Relaxed structures from a DFT study of an N vacancy near the interface of Si3N4 on the polar faces of GaN

They can include metastable forms and reference structures, such as a clean host or a free molecule. Learned potentials proposed many of the starting structures, and made any amorphous part.

A periodic cell (Ga75H21N145Si50, charge -1), relaxed in r2SCAN:
291
Lattice="11.4786 0 0 -0.4415 11.4701 0 -0.2932 -0.2245 23.9293" pbc="T T T"
H 7.249 10.298 0.01
N 10.167 1.234 0.446
N 0.042 6.625 0.546
N 9.189 4.401 0.685
N 1.69 0.432 0.833
N 7.001 1.966 0.796
N 3.85 2.714 0.827
N 0.773 3.563 0.831
N 6.143 4.982 0.757
N 2.17 8.856 0.821
N 10.541 9.633 0.775
N 4.317 11.09 0.767
N 3.063 5.775 0.862
N 8.307 7.354 0.923
N 5.268 8.078 0.882
N 7.421 10.403 1
Ga 8.745 2.499 1.246
Ga 10.14 7.835 1.338
Ga 9.235 10.972 1.306
Ga 6.536 0.273 1.439
Ga 3.38 0.901 1.435
Ga 0.408 1.679 1.354
Ga 5.698 3.173 1.397
Ga 10.958 4.871 1.412
Ga 4.759 6.259 1.402
Ga 1.788 7.028 1.359
Ga 0.842 10.182 1.373
Ga 2.59 4.081 1.455
Ga 7.853 5.558 1.455
Ga 7.001 8.616 1.547
Ga 3.919 9.34 1.476
N 0.351 1.739 3.332
N 8.792 2.503 3.266
N 10.963 4.829 3.334
N 1.686 7.087 3.344
N 10.1 7.844 3.303
N 0.808 10.121 3.35
N 9.214 10.936 3.289
N 6.527 0.195 3.393
N 3.467 0.946 3.39
N 5.647 3.258 3.36
N 2.564 3.999 3.399
N 7.87 5.547 3.375
N 4.808 6.315 3.375
N 3.901 9.363 3.398
N 6.995 8.611 3.453
Ga 1.676 0.447 3.98
Ga 10.086 1.234 3.986
Ga 7.006 1.995 3.951
Ga 3.893 2.731 4.02
Ga 0.797 3.507 3.994
Ga 9.206 4.265 3.978
Ga 6.095 5.027 4.011
Ga 3.015 5.804 3.974
Ga -0.059 6.599 4.01
Ga 8.344 7.333 4.009
Ga 5.22 8.082 4.046
Ga 2.112 8.859 4.012
Ga 10.524 9.644 3.967
Ga 7.45 10.426 3.998
Ga 4.336 11.156 4.043
N 10.078 1.219 5.949
N 6.99 1.984 5.921
N 0.791 3.508 5.95
N 9.2 4.271 5.928
N 2.997 5.802 5.939
N 8.325 7.34 5.949
N 10.511 9.643 5.926
N 7.438 10.412 5.95
N 1.67 0.453 5.954
N 3.882 2.739 5.97
N 6.095 5.028 5.951
N -0.085 6.579 5.955
N 5.205 8.093 5.979
N 2.107 8.871 5.96
N 4.324 11.158 5.985
Ga 6.54 0.206 6.59
Ga 3.427 0.962 6.619
Ga 0.362 1.729 6.623
Ga 8.746 2.488 6.581
Ga 5.654 3.238 6.585
Ga 2.557 4.02 6.601
Ga 10.962 4.788 6.594
Ga 7.865 5.547 6.557
Ga 4.76 6.293 6.587
Ga 1.689 7.082 6.596
Ga 10.085 7.875 6.597
Ga 6.984 8.621 6.567
Ga 3.87 9.371 6.6
Ga 0.788 10.147 6.62
Ga 9.201 10.906 6.606
N 6.519 0.191 8.547
N 8.733 2.49 8.529
N 5.638 3.227 8.533
N 10.966 4.793 8.544
N 7.849 5.555 8.49
N 4.748 6.277 8.526
N 1.679 7.086 8.539
N 10.08 7.902 8.541
N 6.964 8.621 8.506
N 3.852 9.358 8.533
N 3.417 0.961 8.571
N 0.363 1.728 8.593
N 2.547 4.014 8.558
N 0.783 10.143 8.59
N 9.194 10.902 8.563
Ga 9.178 4.293 9.127
Ga 6.091 5.011 9.145
Ga 8.307 7.346 9.109
Ga 5.188 8.075 9.111
Ga 10.06 1.222 9.195
Ga 6.967 1.974 9.186
Ga 3.868 2.745 9.219
Ga 2.975 5.798 9.207
Ga -0.093 6.604 9.163
Ga 2.1 8.856 9.231
Ga 7.418 10.395 9.172
Ga 4.29 11.135 9.175
Ga 1.677 0.437 9.285
Ga 0.802 3.515 9.252
Ga 10.515 9.667 9.3
N 9.165 4.328 11.044
N 8.301 7.361 11.013
N 5.173 8.033 11.028
N 10.034 1.236 11.13
N 6.086 4.974 11.087
N -0.124 6.649 11.084
N 7.404 10.391 11.128
N 4.248 11.083 11.108
N 6.965 1.955 11.15
N 3.859 2.748 11.17
N 0.785 3.53 11.249
N 2.947 5.802 11.15
N 2.099 8.83 11.186
N 1.679 0.42 11.258
N 10.515 9.724 11.335
Ga 6.934 8.575 11.632
Ga 6.451 0.142 11.707
Ga 8.747 2.557 11.704
Ga 10.915 4.876 11.679
Ga 7.82 5.606 11.692
Ga 4.749 6.248 11.7
Ga 5.633 3.206 11.776
Ga 1.614 7.053 11.848
Ga 10.003 7.895 11.803
Ga 3.891 9.27 11.752
Ga 3.453 0.951 11.869
Ga 0.318 1.707 11.857
Ga 2.567 4.047 11.933
Ga 9.099 10.991 11.867
Ga 0.891 10.1 12.03
H 3.686 1.065 13.436
H 0.191 1.507 13.393
N 6.135 -0.02 13.543
N 6.857 8.261 13.468
N 8.954 2.93 13.558
N 10.727 5.236 13.607
N 7.979 5.705 13.591
N 4.945 6.094 13.59
N 9.823 7.827 13.717
N 3.993 8.67 13.738
N 2.928 4.247 13.802
N 1.303 7.159 13.764
N 9.072 -0.028 13.912
N 5.574 3.107 13.866
H -0.065 4.589 14.029
N 1.532 9.827 13.983
H 6.544 3.382 14.07
Si 9.097 4.567 14.082
H 4.203 9.604 14.125
Si 8.179 7.367 14.193
Si 5.435 7.606 14.193
Si -0.33 6.89 14.325
Si 4.535 4.633 14.351
H 0.425 2.675 14.453
Si 2.336 8.335 14.508
H 9.356 10.933 14.461
Si 5.655 1.298 14.597
Si 7.007 11.119 14.6
Si 8.867 1.686 14.712
N 0.529 3.42 15.146
N 7.297 1.327 15.282
Si 2.16 3.895 15.28
Si 0.912 10.623 15.293
N 1.524 0.836 15.515
N 9.177 4.34 15.754
N 10.712 10.634 15.798
N 4.713 0.422 15.9
N 10.104 1.834 15.929
N 3.373 2.724 15.854
N 5.742 7.633 15.881
N 6.748 10.081 15.896
N 4.702 4.824 16.077
N -0.437 6.874 16.065
Si 10.595 3.475 16.174
N 2.834 8.054 16.184
Si -0.086 0.819 16.33
Si 3.054 1.152 16.285
H 9.073 5.161 16.341
Si 7.364 8.411 16.299
N 1.938 5.259 16.402
Si 4.453 7.917 16.891
N 1.419 10.125 16.932
Si 5.391 10.779 16.889
H 6.441 2.051 17.03
Si 4.548 3.335 16.978
Si 9.773 7.856 17
Si 0.474 5.798 17.147
Si 3.445 5.399 17.195
Si -0.219 10.258 17.42
N 4.329 9.55 17.544
N 11.056 4.234 17.608
Si 2.589 9.172 17.616
N 5.723 2.347 17.698
N 2.662 1.347 17.939
H 6.836 6.059 17.853
N 6.928 0.084 18.146
N -0.069 0.386 18.068
N 9.415 6.531 18.104
N 4.087 6.692 18.096
N 7.136 8.703 18.114
N 3.514 4.005 18.195
N 10.598 8.956 18.157
H 2.19 0.583 18.395
N 0.65 6.722 18.615
H 8.741 2.152 18.705
Si 7.967 6.028 18.798
Si 7.45 10.3 18.838
Si 2.691 2.737 18.934
Si 5.982 1.246 19.113
N 9.652 2.221 19.149
Si 10.073 3.905 19.052
N 8.374 4.446 19.314
Si 10.385 0.706 19.448
Si 10.587 6.55 19.375
N 2.131 8.863 19.36
N 9.032 10.673 19.538
Si 6.535 8.11 19.685
Si 4.303 6.277 19.817
Si 10.209 9.334 19.78
N 5.02 -0.055 19.935
N 1.301 3.029 19.949
Si 1.641 7.264 19.95
N 10.934 4.995 20.081
N 3.801 2.325 20.152
N 5.456 4.901 20.164
N 6.425 2.474 20.335
N 2.604 5.857 20.284
N 7.522 6.856 20.272
N 4.927 7.92 20.269
N 6.681 9.741 20.288
Si 7.134 4.05 20.411
N 9.942 7.784 20.38
N 2.183 0.318 20.505
Si 1.134 4.659 20.599
Si 1.764 10.064 20.628
Si 4.925 3.365 20.744
Si 3.817 0.753 20.78
Si 4.829 9.732 20.785
N 0.033 9.887 20.806
Si 1.164 1.601 21.044
N 11.021 0.949 21.152
H -0.298 10.718 21.306
Si 8.712 7.373 21.484
N 0.754 7.353 21.59
H 0.244 8.238 21.579
N 3.191 9.875 21.685
Si 7.298 10.096 21.89
N 8.393 0.29 22.138
N 7.386 4.292 22.163
N 0.791 4.821 22.317
N 8.23 8.753 22.338
N 4.553 3.634 22.41
N 9.561 6.021 22.38
N 5.577 10.159 22.387
H 7.588 0.822 22.491
N 4.115 0.941 22.464
Si 9.826 1.265 22.497
N 1.703 2.302 22.532
N 10.138 3.035 22.527
H 5.528 6.123 22.561
Si -0.144 6.23 22.643
Si 8.985 4.394 22.834
Si 5.814 4.722 22.931
Si 4.094 10.829 22.943
Si 3.455 2.407 23.029
Si 0.401 3.347 23.035
H 1.931 8.624 23.728
H 10.168 9.389 23.683
H 7.96 7.284 23.841
H 5.014 7.906 23.791

A periodic cell (Ga75H21N145Si50, charge -1), relaxed in r2SCAN:
291
Lattice="11.4786 0 0 -0.4415 11.4701 0 -0.2932 -0.2245 23.9293" pbc="T T T"
H 7.215 10.311 0.033
N 10.15 1.247 0.442
N 0.015 6.642 0.531
N 9.168 4.417 0.682
N 1.675 0.445 0.842
N 6.98 1.975 0.8
N 3.817 2.728 0.845
N 0.747 3.588 0.821
N 6.118 4.993 0.77
N 2.159 8.869 0.824
N 10.53 9.647 0.777
N 4.28 11.111 0.797
N 3.046 5.79 0.858
N 8.293 7.366 0.924
N 5.254 8.092 0.894
N 7.406 10.415 1.019
Ga 8.729 2.509 1.243
Ga 0.393 1.696 1.345
Ga 1.768 7.041 1.348
Ga 10.125 7.849 1.338
Ga 9.225 10.986 1.308
Ga 6.513 0.283 1.448
Ga 5.676 3.182 1.402
Ga 10.936 4.891 1.407
Ga 4.741 6.274 1.411
Ga 0.833 10.194 1.379
Ga 3.358 0.917 1.462
Ga 2.567 4.101 1.459
Ga 7.834 5.571 1.456
Ga 3.907 9.351 1.491
Ga 6.991 8.623 1.558
N 0.357 1.746 3.328
N 8.796 2.505 3.264
N 10.967 4.836 3.331
N 1.693 7.094 3.341
N 10.107 7.85 3.303
N 9.221 10.939 3.29
N 6.532 0.198 3.401
N 3.473 0.951 3.411
N 5.652 3.262 3.366
N 2.569 4.008 3.402
N 7.874 5.552 3.377
N 4.814 6.32 3.381
N 3.91 9.367 3.411
N 0.817 10.125 3.356
N 7.003 8.614 3.462
Ga 1.681 0.452 3.985
Ga 10.094 1.237 3.983
Ga 7.012 1.997 3.954
Ga 3.9 2.738 4.026
Ga 0.804 3.512 3.99
Ga 9.212 4.268 3.974
Ga 6.101 5.031 4.016
Ga 3.024 5.811 3.979
Ga -0.049 6.605 4.007
Ga 8.354 7.336 4.012
Ga 2.124 8.863 4.019
Ga 10.533 9.648 3.97
Ga 7.458 10.429 4.003
Ga 5.23 8.085 4.056
Ga 4.345 11.158 4.059
N 10.107 1.211 5.946
N 7.017 1.976 5.924
N 0.825 3.501 5.944
N 9.228 4.265 5.925
N 3.035 5.799 5.943
N 10.543 9.639 5.929
N 1.701 0.447 5.957
N 3.913 2.735 5.975
N 6.124 5.026 5.957
N -0.05 6.577 5.952
N 8.356 7.337 5.952
N 5.24 8.09 5.988
N 2.146 8.868 5.968
N 7.467 10.406 5.953
N 4.356 11.15 6.002
Ga 6.575 0.197 6.605
Ga 3.46 0.956 6.624
Ga 0.394 1.722 6.617
Ga 8.776 2.478 6.574
Ga 5.686 3.233 6.587
Ga 2.592 4.018 6.6
Ga 10.998 4.781 6.577
Ga 7.896 5.544 6.557
Ga 4.797 6.296 6.601
Ga 1.728 7.078 6.594
Ga 10.119 7.869 6.597
Ga 7.017 8.618 6.577
Ga 3.911 9.361 6.622
Ga 0.823 10.14 6.622
Ga 9.228 10.898 6.609
N 8.783 2.466 8.521
N 5.689 3.216 8.534
N 11.027 4.774 8.521
N 7.903 5.545 8.49
N 4.814 6.282 8.545
N 1.748 7.074 8.533
N 10.137 7.886 8.541
N 7.022 8.612 8.517
N 6.575 0.171 8.566
N 3.473 0.949 8.577
N 0.416 1.709 8.584
N 2.607 4.006 8.556
N 3.925 9.338 8.561
N 0.844 10.126 8.589
N 9.236 10.881 8.567
Ga 9.24 4.272 9.093
Ga 6.144 4.999 9.147
Ga -0.025 6.584 9.133
Ga 8.36 7.339 9.114
Ga 10.116 1.198 9.185
Ga 7.016 1.96 9.186
Ga 3.923 2.733 9.223
Ga 0.863 3.495 9.235
Ga 3.045 5.787 9.21
Ga 5.273 8.067 9.17
Ga 2.167 8.841 9.234
Ga 7.469 10.371 9.213
Ga 4.346 11.123 9.191
Ga 1.732 0.421 9.282
Ga 10.574 9.658 9.291
N 9.254 4.286 11
N -0.017 6.61 11.046
N 8.382 7.342 11.017
N 10.107 1.195 11.117
N 6.157 4.958 11.087
N 5.314 8.029 11.109
N 4.315 11.072 11.125
N 7.023 1.938 11.152
N 3.929 2.733 11.175
N 0.87 3.498 11.225
N 3.053 5.786 11.153
N 2.2 8.809 11.187
N 7.463 10.356 11.187
N 1.75 0.397 11.251
N 10.593 9.713 11.316
Ga 11.001 4.839 11.632
Ga 7.916 5.562 11.637
Ga 6.511 0.134 11.735
Ga 8.82 2.519 11.663
Ga 4.847 6.24 11.739
Ga 10.118 7.865 11.736
Ga 0.388 1.681 11.846
Ga 5.699 3.2 11.781
Ga 1.713 7.029 11.824
Ga 7.078 8.536 11.788
Ga 3.99 9.257 11.782
Ga 3.513 0.938 11.874
Ga 2.639 4.034 11.928
Ga 9.166 10.966 11.885
Ga 0.974 10.075 12.018
H 3.713 1.09 13.443
H 0.273 1.481 13.382
N 9.068 2.851 13.498
N 8.11 5.598 13.504
N 6.134 0.011 13.569
N 10.855 5.151 13.558
N 5.069 6.096 13.637
N 10.02 7.752 13.61
N 1.453 7.107 13.742
N 7.124 8.177 13.685
N 2.97 4.281 13.802
N 4.15 8.661 13.77
N 9.059 -0.05 13.947
N 5.603 3.133 13.885
H 0.047 4.489 13.973
Si 9.217 4.471 14.016
N 1.632 9.791 13.956
H 6.57 3.409 14.099
Si 8.494 7.145 14.235
H 4.331 9.601 14.155
Si -0.177 6.808 14.258
Si 5.607 7.581 14.272
Si 4.57 4.652 14.374
H 0.501 2.611 14.479
Si 2.454 8.308 14.484
H 9.353 10.914 14.501
Si 5.665 1.347 14.611
Si 6.993 11.178 14.642
Si 8.904 1.677 14.704
N 0.582 3.369 15.16
N 7.317 1.391 15.282
Si 2.183 3.924 15.275
Si 0.935 10.556 15.254
N 1.562 0.764 15.518
N 10.705 10.609 15.648
N 9.208 4.238 15.686
N 4.689 0.492 15.921
N 10.147 1.795 15.912
N 3.372 2.757 15.858
N -0.426 6.822 15.976
N 5.852 7.664 15.978
N 6.605 10.213 15.962
N 4.691 4.861 16.104
Si 10.634 3.43 16.166
N 2.905 8.016 16.162
Si -0.066 0.753 16.289
Si 3.042 1.189 16.287
H 9.018 5.054 16.255
N 1.925 5.282 16.388
Si 7.222 8.68 16.534
Si 9.424 7.533 16.561
Si 4.482 7.946 16.927
N 1.294 9.953 16.88
Si 5.284 10.882 16.941
Si 4.516 3.376 17.005
H 6.41 2.106 17.103
Si 0.448 5.812 17.106
Si 3.416 5.44 17.205
Si -0.375 10.111 17.277
N 4.26 9.595 17.54
N 11.04 4.242 17.585
Si 2.538 9.133 17.598
N 5.673 2.399 17.749
N 2.589 1.371 17.932
H 6.665 6.03 17.881
N 9.237 6.454 17.943
N 10.229 8.883 17.9
N -0.131 0.268 17.995
N 4.072 6.722 18.121
N 6.837 0.157 18.209
N 3.457 4.035 18.204
N 6.98 8.822 18.238
H 2.027 0.63 18.328
N 0.554 6.786 18.546
H 8.74 2.131 18.606
Si 7.832 5.992 18.769
Si 2.631 2.759 18.937
Si 7.33 10.39 18.942
Si 10.019 3.913 19.014
N 9.64 2.215 19.077
Si 5.889 1.295 19.173
Si 10.457 6.584 19.212
N 8.298 4.433 19.318
N 2.097 8.854 19.337
Si 10.352 0.684 19.385
N 8.942 10.7 19.511
Si 10.066 9.3 19.564
Si 4.229 6.305 19.844
Si 6.457 8.149 19.768
N 1.233 3.049 19.943
Si 1.532 7.288 19.922
N 4.944 -0.037 19.974
N 10.851 5.051 20.012
N 3.745 2.335 20.155
N 5.378 4.922 20.196
N 2.501 5.885 20.245
N 7.445 6.858 20.254
N 9.834 7.779 20.262
N 4.85 7.943 20.326
N 6.351 2.495 20.393
Si 7.072 4.059 20.44
N 6.595 9.784 20.376
N 2.104 0.333 20.51
Si 1.039 4.691 20.559
N -0.068 9.885 20.567
Si 1.676 10.073 20.571
Si 3.732 0.761 20.807
Si 4.849 3.389 20.773
Si 4.743 9.756 20.837
Si 1.092 1.618 21.041
N 10.956 0.953 21.124
H -0.437 10.683 21.096
Si 8.664 7.378 21.446
H 0.103 8.26 21.504
N 0.653 7.401 21.558
N 3.097 9.902 21.691
Si 7.232 10.101 21.954
N 8.337 0.294 22.174
N 7.335 4.316 22.18
N 0.717 4.847 22.281
N 8.179 8.742 22.33
N 4.486 3.656 22.437
N 9.511 6.043 22.36
N 5.492 10.159 22.45
H 7.545 0.832 22.547
N 4.039 0.957 22.486
Si 9.783 1.27 22.483
N 1.644 2.322 22.528
N 10.09 3.047 22.515
H 5.47 6.141 22.584
Si -0.203 6.261 22.62
Si 8.943 4.413 22.829
Si 5.762 4.74 22.947
Si 3.393 2.424 23.05
Si 0.352 3.375 23.023
Si 4.011 10.847 22.973
H 1.925 8.647 23.731
H 10.167 9.405 23.684
H 7.949 7.3 23.841
H 5.001 7.927 23.804

A periodic cell (Ga75H21N145Si50, charge +2, net moment 1 μB), relaxed in r2SCAN:
291
Lattice="11.4786 0 0 -0.4415 11.4701 0 -0.2932 -0.2245 23.9293" pbc="T T T"
H 7.243 10.299 0.02
N 10.164 1.235 0.442
N 0.033 6.64 0.539
N 9.18 4.413 0.687
N 6.988 1.973 0.79
N 3.839 2.725 0.839
N 0.754 3.589 0.834
N 6.129 4.991 0.762
N 2.174 8.865 0.808
N 10.534 9.644 0.762
N 4.299 11.098 0.779
N 3.059 5.784 0.853
N 8.3 7.363 0.923
N 5.264 8.086 0.888
N 1.679 0.468 1.015
N 7.417 10.407 1.008
Ga 8.724 2.517 1.252
Ga 10.125 7.84 1.341
Ga 9.224 10.979 1.317
Ga 6.543 0.28 1.448
Ga 0.321 1.769 1.392
Ga 5.702 3.191 1.41
Ga 10.94 4.901 1.42
Ga 4.752 6.27 1.413
Ga 1.783 7.028 1.359
Ga 0.822 10.11 1.387
Ga 3.468 0.94 1.487
Ga 2.582 4.102 1.466
Ga 7.842 5.57 1.461
Ga 3.925 9.34 1.491
Ga 6.996 8.618 1.561
N 0.359 1.747 3.337
N 8.798 2.511 3.266
N 10.967 4.841 3.339
N 1.691 7.102 3.342
N 10.108 7.857 3.303
N 0.819 10.145 3.335
N 9.221 10.945 3.292
N 6.533 0.203 3.397
N 3.471 0.955 3.409
N 5.654 3.267 3.367
N 2.569 4.011 3.403
N 7.875 5.557 3.38
N 4.814 6.324 3.382
N 3.91 9.371 3.407
N 7.002 8.618 3.463
Ga 1.683 0.462 4.013
Ga 10.081 1.24 3.997
Ga 7.012 2.003 3.962
Ga 3.903 2.755 4.035
Ga 0.806 3.53 4.005
Ga 9.209 4.276 3.985
Ga 6.103 5.039 4.022
Ga 3.025 5.819 3.984
Ga -0.052 6.612 4.016
Ga 8.352 7.341 4.019
Ga 2.13 8.866 4.02
Ga 10.523 9.653 3.973
Ga 7.454 10.43 4.009
Ga 5.231 8.087 4.06
Ga 4.353 11.156 4.063
N 7.008 1.989 5.927
N 9.216 4.278 5.936
N 3.019 5.81 5.945
N 10.536 9.651 5.928
N 1.689 0.46 5.963
N 10.097 1.227 5.952
N 3.9 2.746 5.977
N 0.81 3.513 5.953
N 6.115 5.037 5.963
N -0.065 6.589 5.961
N 8.346 7.349 5.96
N 5.227 8.101 5.992
N 2.129 8.883 5.963
N 7.457 10.417 5.959
N 4.343 11.164 5.998
Ga 6.562 0.212 6.599
Ga 3.45 0.97 6.629
Ga 0.38 1.737 6.629
Ga 8.763 2.494 6.582
Ga 5.675 3.245 6.589
Ga 2.578 4.029 6.604
Ga 10.982 4.794 6.59
Ga 7.884 5.557 6.565
Ga 4.781 6.304 6.597
Ga 1.712 7.09 6.595
Ga 10.105 7.881 6.602
Ga 7.005 8.627 6.579
Ga 3.895 9.375 6.614
Ga 0.811 10.153 6.628
Ga 9.22 10.913 6.606
N 8.761 2.49 8.533
N 5.666 3.23 8.538
N 10.999 4.793 8.542
N 7.88 5.564 8.509
N 4.783 6.291 8.544
N 1.718 7.091 8.538
N 6.999 8.626 8.529
N 6.55 0.194 8.559
N 3.449 0.966 8.579
N 0.395 1.728 8.596
N 2.58 4.02 8.561
N 10.111 7.906 8.559
N 3.893 9.357 8.553
N 0.822 10.149 8.596
N 9.222 10.908 8.565
Ga 9.214 4.29 9.108
Ga 6.115 5.011 9.137
Ga -0.05 6.601 9.139
Ga 8.337 7.354 9.117
Ga 5.231 8.081 9.135
Ga 10.094 1.225 9.19
Ga 6.994 1.977 9.186
Ga 3.898 2.749 9.22
Ga 0.838 3.513 9.242
Ga 3.011 5.801 9.204
Ga 2.138 8.858 9.229
Ga 7.45 10.404 9.178
Ga 4.322 11.141 9.179
Ga 1.713 0.444 9.288
Ga 10.553 9.685 9.28
N 9.212 4.318 11.036
N 10.077 1.232 11.127
N 6.12 4.97 11.09
N -0.06 6.635 11.069
N 8.345 7.365 11.061
N 5.247 8.039 11.08
N 4.285 11.088 11.116
N 6.997 1.955 11.157
N 3.895 2.752 11.176
N 0.83 3.525 11.242
N 3.003 5.802 11.154
N 2.153 8.826 11.19
N 7.442 10.397 11.152
N 1.727 0.426 11.271
N 10.566 9.743 11.328
Ga 10.967 4.86 11.649
Ga 7.859 5.562 11.621
Ga 6.482 0.152 11.717
Ga 8.783 2.54 11.685
Ga 4.795 6.244 11.711
Ga 10.112 7.912 11.703
Ga 6.986 8.605 11.657
Ga 5.665 3.204 11.779
Ga 1.677 7.048 11.831
Ga 3.938 9.281 11.756
Ga 3.499 0.961 11.869
Ga 0.358 1.707 11.858
Ga 2.604 4.047 11.928
Ga 9.14 11.002 11.873
Ga 0.95 10.108 12.018
H 0.216 1.507 13.394
H 3.803 1.111 13.451
N 8.985 2.914 13.535
N 6.123 -0.043 13.551
N 10.782 5.209 13.587
N 8.05 5.68 13.574
N 5.029 6.082 13.609
N 6.99 8.259 13.592
N 9.942 7.822 13.662
N 2.943 4.276 13.803
N 1.372 7.136 13.759
Si 8.357 7.306 13.848
N 4.083 8.658 13.757
N 9.056 -0.025 13.924
N 5.58 3.119 13.871
H -0.018 4.548 14.009
N 1.598 9.808 13.962
H 6.549 3.372 14.097
Si 9.168 4.524 14.065
H 4.281 9.6 14.133
Si 5.5 7.579 14.221
Si -0.241 6.836 14.286
H 0.442 2.649 14.45
Si 4.549 4.629 14.362
Si 2.401 8.324 14.491
H 9.352 10.947 14.474
Si 5.608 1.301 14.569
Si 6.993 11.164 14.613
Si 8.859 1.691 14.707
N 0.539 3.396 15.145
N 7.275 1.356 15.265
Si 2.163 3.902 15.271
Si 0.919 10.581 15.259
N 1.533 0.788 15.514
N 9.187 4.302 15.732
N 10.693 10.614 15.69
N 4.681 0.438 15.906
N 10.106 1.813 15.917
N 3.362 2.732 15.851
N 5.808 7.619 15.924
N 6.68 10.147 15.928
N 10.999 6.824 16.017
N 4.685 4.837 16.089
Si 10.606 3.442 16.173
N 2.874 8.018 16.163
Si -0.09 0.783 16.287
Si 3.035 1.165 16.285
H 9.033 5.091 16.348
N 1.913 5.267 16.395
Si 7.175 8.57 16.459
Si 9.698 7.656 16.908
Si 4.453 7.904 16.912
N 1.323 9.992 16.895
Si 5.315 10.842 16.916
Si 4.524 3.345 16.988
H 6.413 2.067 17.063
Si 3.417 5.401 17.201
Si 0.454 5.767 17.15
Si -0.324 10.182 17.314
N 4.302 9.552 17.53
N 11.04 4.223 17.605
Si 2.558 9.139 17.6
N 5.685 2.359 17.722
N 2.604 1.341 17.933
H 6.761 6.034 17.872
N -0.122 0.302 18.012
N 10.301 8.925 17.956
N 9.331 6.454 18.067
N 4.077 6.687 18.104
N 6.867 0.113 18.172
N 3.47 4.003 18.196
N 7.11 8.756 18.174
H 2.073 0.592 18.351
H 8.748 2.121 18.634
N 0.576 6.759 18.578
Si 7.888 5.977 18.815
Si 2.66 2.725 18.938
Si 7.382 10.359 18.895
Si 5.916 1.265 19.146
N 9.645 2.197 19.111
Si 10.046 3.88 19.051
N 8.342 4.415 19.337
N 2.121 8.838 19.334
Si 10.368 0.68 19.414
Si 10.534 6.519 19.351
N 8.98 10.675 19.519
Si 6.503 8.116 19.742
Si 10.103 9.299 19.663
Si 4.271 6.268 19.828
Si 1.59 7.263 19.934
N 4.974 -0.07 19.951
N 1.284 3.018 19.976
N 3.789 2.302 20.138
N 10.91 4.984 20.064
N 5.42 4.894 20.172
N 2.548 5.853 20.254
N 7.486 6.846 20.274
N 9.882 7.767 20.314
N 4.891 7.918 20.279
N 6.637 9.751 20.324
N 6.388 2.462 20.372
Si 7.108 4.021 20.443
N 2.137 0.308 20.511
Si 1.11 4.654 20.6
N -0.025 9.878 20.605
Si 1.723 10.051 20.578
Si 3.77 0.736 20.793
Si 4.886 3.363 20.756
Si 4.779 9.73 20.805
N 10.982 0.927 21.137
Si 1.121 1.585 21.053
H -0.379 10.701 21.111
Si 8.691 7.367 21.48
H 0.156 8.227 21.524
N 0.698 7.363 21.56
N 3.137 9.872 21.682
Si 7.261 10.094 21.922
N 8.356 0.287 22.155
N 7.356 4.295 22.178
N 0.77 4.818 22.313
N 8.214 8.751 22.327
N 4.509 3.637 22.417
N 9.544 6.023 22.367
N 5.531 10.143 22.411
H 7.554 0.828 22.502
N 4.063 0.932 22.478
Si 9.793 1.262 22.485
N 10.109 3.032 22.52
N 1.647 2.25 22.574
H 5.488 6.125 22.561
Si -0.164 6.233 22.642
Si 8.96 4.398 22.838
Si 5.781 4.729 22.94
Si 3.433 2.407 23.044
Si 0.362 3.349 23.038
Si 4.056 10.824 22.954
H 1.944 8.622 23.715
H 10.146 9.389 23.671
H 7.947 7.293 23.841
H 5.012 7.915 23.798
